Relaxed crystal structures

Co3V2O8 (Cmce), relaxed in r2SCAN:
{"group": "Cmce", "cell": {"a": 5.964, "b": 11.496, "c": 8.224}, "sites": [["Co", "4a", 0, 0, 0], ["Co", "8e", 0.25, 0.1326, 0.25], ["V", "8f", 0, 0.1236, 0.6181], ["O", "8f", 0, -0.0018, 0.2474], ["O", "8f", 0, 0.2511, 0.7276], ["O", "16g", 0.2334, 0.1175, 0.4974]]}

TbVO3 (Pnma), relaxed in r2SCAN:
{"group": "Pnma", "cell": {"a": 5.674, "b": 7.546, "c": 5.266}, "sites": [["Tb", "4c", 0.0718, 0.25, 0.4811], ["V", "4a", 0, 0, 0], ["O", "4c", 0.4628, 0.25, 0.6076], ["O", "8d", 0.1899, 0.5543, 0.6951]]}
